Relaxed crystal structures

BaZnP2Se6 (P312), relaxed in HSE06:
{"group": "P312", "cell": {"a": 6.642, "c": 7.619}, "sites": [["Ba", "1a", 0, 0, 0], ["Zn", "1d", "1/3", "2/3", 0.5], ["P", "2i", "2/3", "1/3", 0.3511], ["Se", "6l", 0.389, -0.0117, 0.2705]]}

BaZn(CO3)2 (R-3c), relaxed in HSE06:
{"group": "R-3c", "cell": {"a": 5.003, "c": 34.808}, "sites": [["Ba", "6a", 0, 0, 0.25], ["Zn", "6b", 0, 0, 0], ["C", "12c", 0, 0, 0.3684], ["O", "36f", 0.2564, 0.3812, 0.0363]]}

Ba2ZnS2F2 (P-4m2), relaxed in HSE06:
{"group": "P-4m2", "cell": {"a": 4.094, "c": 9.101}, "sites": [["Ba", "2g", 0, 0.5, 0.1783], ["Zn", "1d", 0, 0, 0.5], ["S", "2g", 0, 0.5, 0.6455], ["F", "1a", 0, 0, 0], ["F", "1b", 0.5, 0.5, 0]]}

BaZn2P2 (P-3m1), relaxed in HSE06:
{"group": "P-3m1", "cell": {"a": 4.162, "c": 7.434}, "sites": [["Ba", "1a", 0, 0, 0], ["Zn", "2d", "1/3", "2/3", 0.6236], ["P", "2d", "1/3", "2/3", 0.2853]]}

BaZnOSe (Cmcm), relaxed in HSE06:
{"group": "Cmcm", "cell": {"a": 4.092, "b": 13.287, "c": 6.179}, "sites": [["Ba", "4c", 0, 0.3975, 0.25], ["Zn", "4c", 0, 0.093, 0.25], ["Se", "4c", 0, 0.694, 0.25], ["O", "4a", 0, 0, 0]]}

BaZn(BO3)F (P-6), relaxed in PBEsol:
{"group": "P-6", "cell": {"a": 5.038, "c": 4.273}, "sites": [["Ba", "1a", 0, 0, 0], ["Zn", "1d", "1/3", "2/3", 0.5], ["B", "1f", "2/3", "1/3", 0.5], ["O", "3k", 0.38, 0.074, 0.5], ["F", "1c", "1/3", "2/3", 0]]}

BaZnH(BO3) (P-6), relaxed in HSE06:
{"group": "P-6", "cell": {"a": 5.176, "c": 4.01}, "sites": [["Ba", "1a", 0, 0, 0], ["Zn", "1d", "1/3", "2/3", 0.5], ["B", "1f", "2/3", "1/3", 0.5], ["O", "3k", 0.3916, 0.0781, 0.5], ["H", "1c", "1/3", "2/3", 0]]}

BaZnP2Se6 (P21), relaxed in PBEsol:
{"group": "P2_1", "cell": {"a": 10.041, "b": 7.772, "c": 7.132, "beta": 91.4}, "sites": [["Ba", "2a", 0.9957, 0.369, 0.7125], ["Zn", "2a", 0.5008, 0.8038, 0.9403], ["P", "2a", 0.808, 0.3324, 0.2193], ["P", "2a", 0.6866, 0.5617, 0.3049], ["Se", "2a", 0.0096, 0.4307, 0.1762], ["Se", "2a", 0.4847, 0.4609, 0.3452], ["Se", "2a", 0.7135, 0.2324, 0.9521], ["Se", "2a", 0.7847, 0.6714, 0.5526], ["Se", "2a", 0.7913, 0.1484, 0.4451], ["Se", "2a", 0.7138, 0.7366, 0.0611]]}

BaLa2ZnS5 (I4/mcm), relaxed in PBEsol:
{"group": "I4/mcm", "cell": {"a": 7.88, "c": 13.505}, "sites": [["Ba", "4a", 0, 0, 0.25], ["La", "8h", 0.1614, 0.6614, 0], ["Zn", "4b", 0, 0.5, 0.25], ["S", "4c", 0, 0, 0], ["S", "16l", 0.1511, 0.6511, 0.6365]]}
